Relaxed structures: Pmc21 InGaN2(010) [wurtzite (10-10)] on P63/mmc WSe2(0001)

1 cell of InGaN2(010) on 2 of WSe2(0001), with [100] along [11-20]; the film is strained by +4.9% and −1.2% in the plane and −0.9% along its normal. The learned potential PET-MAD placed the film on the substrate, for up to three pairs of terminations. DFT then relaxed up to 6 Å on each side of the interface, with the rest of the substrate held and the rest of the film rigid, and the same atoms of each slab alone.

The interface (8 Ga, 8 In, 16 N, 16 Se and 8 W atoms), relaxed in r2SCAN+rVV10:
56
Lattice="3.2993 0 0 0 5.7146 0 0 0 60.48" pbc="T T F"
Se 1.656 0.946 6.828
Se 0.006 3.803 6.828
W 0.004 1.898 8.492
W 1.653 4.755 8.492
Se 1.653 0.945 10.152
Se 0.004 3.803 10.152
Se 0 1.905 13.468
Se 1.65 4.762 13.468
W 1.65 0.952 15.134
W 0 3.81 15.134
Se 0 1.905 16.801
Se 1.65 4.762 16.801
Se 1.65 0.952 20.01
Se 0 3.81 20.01
W 0 1.905 21.676
W 1.65 4.762 21.676
Se 1.65 0.952 23.342
Se 0 3.81 23.342
Se 1.661 2.829 26.587
Se 0.011 5.675 26.626
W 0.011 1.898 28.259
W 1.661 4.701 28.282
Se 0.011 5.699 29.916
Se 1.661 2.809 29.953
N 0.009 3.116 32.65
In 0.009 5.199 32.79
Ga 1.658 2.524 33.463
N 1.658 0.523 33.623
N 1.658 3.391 35.291
Ga 1.658 5.371 35.428
N 0.009 0.305 36.289
In 0.008 2.523 36.334
N 0.007 3.148 38.415
In 0.009 5.368 38.356
Ga 1.657 2.531 39.32
N 1.659 0.532 39.416
N 1.657 3.388 41.08
Ga 1.659 5.386 41.174
N 0.009 0.289 42.08
In 0.008 2.51 42.14
N 0.007 3.148 44.21
In 0.009 5.368 44.151
Ga 1.657 2.531 45.115
N 1.659 0.532 45.211
N 1.657 3.388 46.875
Ga 1.659 5.386 46.969
N 0.009 0.289 47.875
In 0.008 2.51 47.935
N 0.01 3.163 50
In 0.013 5.387 49.959
Ga 1.66 2.508 50.838
N 1.662 0.533 51.012
N 1.661 3.363 52.669
Ga 1.662 5.359 52.863
In 0.01 2.265 53.42
N 0.012 0.231 53.669

The strained slab of Pmc21 InGaN2(010) [wurtzite (10-10)] alone (8 Ga, 8 In and 16 N atoms), relaxed in r2SCAN+rVV10:
32
Lattice="3.2993 0 0 0 5.7146 0 0 0 34.56" pbc="T T F"
N 0.01 3.094 6.771
In 0.01 5.139 6.98
Ga 1.66 2.506 7.563
N 1.66 0.509 7.753
N 1.66 3.388 9.42
Ga 1.66 5.365 9.576
N 0.01 0.307 10.426
In 0.01 2.528 10.465
In 0.011 5.369 12.493
N 0.009 3.149 12.551
Ga 1.658 2.532 13.456
N 1.661 0.534 13.552
N 1.659 3.389 15.216
Ga 1.66 5.387 15.31
N 0.011 0.291 16.216
In 0.01 2.511 16.276
N 0.009 3.149 18.346
In 0.011 5.369 18.287
N 1.661 0.534 19.347
Ga 1.658 2.532 19.251
N 1.659 3.389 21.011
Ga 1.66 5.387 21.105
N 0.011 0.291 22.011
In 0.01 2.511 22.071
N 0.012 3.164 24.136
In 0.015 5.388 24.095
Ga 1.662 2.51 24.974
N 1.664 0.534 25.148
N 1.663 3.364 26.805
Ga 1.664 5.36 27
In 0.012 2.266 27.556
N 0.014 0.232 27.805

The interface (8 Ga, 8 In, 16 N, 16 Se and 8 W atoms), relaxed in r2SCAN+rVV10:
56
Lattice="3.2993 0 0 0 5.7146 0 0 0 60.48" pbc="T T F"
Se 1.656 0.946 6.728
Se 0.006 3.803 6.728
W 0.004 1.898 8.392
W 1.653 4.755 8.392
Se 1.653 0.945 10.052
Se 0.004 3.803 10.052
Se 0 1.905 13.368
Se 1.65 4.762 13.368
W 1.65 0.952 15.034
W 0 3.81 15.034
Se 0 1.905 16.7
Se 1.65 4.762 16.7
Se 1.65 0.952 19.91
Se 0 3.81 19.91
W 0 1.905 21.576
W 1.65 4.762 21.576
Se 1.65 0.952 23.242
Se 0 3.81 23.242
Se 3.272 1.893 26.534
Se 1.623 4.77 26.501
W 1.623 0.932 28.202
W 3.272 3.825 28.168
Se 3.272 1.924 29.844
Se 1.622 4.743 29.851
N 3.257 5.39 32.454
Ga 3.258 1.486 32.692
N 1.608 2.311 33.299
In 1.608 4.496 33.35
In 1.606 1.597 35.434
N 1.606 5.115 35.478
Ga 3.255 4.508 36.362
N 3.256 2.502 36.454
N 3.254 5.362 38.129
Ga 3.255 1.646 38.223
N 1.605 2.264 39.129
In 1.604 4.485 39.188
In 1.605 1.628 41.2
N 1.603 5.123 41.258
Ga 3.253 4.505 42.163
N 3.255 2.507 42.259
N 3.254 5.362 43.923
Ga 3.255 1.646 44.017
N 1.605 2.264 44.924
In 1.604 4.485 44.983
In 1.605 1.628 46.995
N 1.603 5.123 47.053
Ga 3.253 4.505 47.958
N 3.255 2.507 48.054
N 3.253 5.369 49.723
Ga 3.255 1.66 49.826
N 1.605 2.263 50.715
In 1.603 4.461 50.729
In 1.608 1.67 52.865
N 1.604 5.193 52.879
Ga 3.254 4.344 53.421
N 3.257 2.566 53.734

The strained slab of Pmc21 InGaN2(010) [wurtzite (10-10)] alone (8 Ga, 8 In and 16 N atoms), relaxed in r2SCAN+rVV10:
32
Lattice="3.2993 0 0 0 5.7146 0 0 0 34.56" pbc="T T F"
N 3.251 5.412 6.628
Ga 3.251 1.471 6.965
N 1.601 2.328 7.502
In 1.601 4.512 7.502
In 1.601 1.603 9.645
N 1.602 5.123 9.659
Ga 3.251 4.521 10.545
N 3.251 2.514 10.651
N 3.251 5.367 12.32
Ga 3.252 1.651 12.414
N 1.603 2.269 13.32
In 1.601 4.489 13.379
In 1.603 1.633 15.391
N 1.601 5.127 15.449
Ga 3.25 4.51 16.354
N 3.253 2.512 16.45
N 3.251 5.367 18.114
Ga 3.252 1.651 18.209
N 1.603 2.269 19.115
In 1.601 4.489 19.174
In 1.603 1.633 21.186
N 1.601 5.127 21.244
Ga 3.25 4.51 22.149
N 3.253 2.512 22.245
N 3.251 5.374 23.914
Ga 3.252 1.665 24.017
N 1.602 2.268 24.907
In 1.601 4.465 24.92
In 1.605 1.675 27.056
N 1.602 5.197 27.07
Ga 3.251 4.349 27.612
N 3.254 2.571 27.925
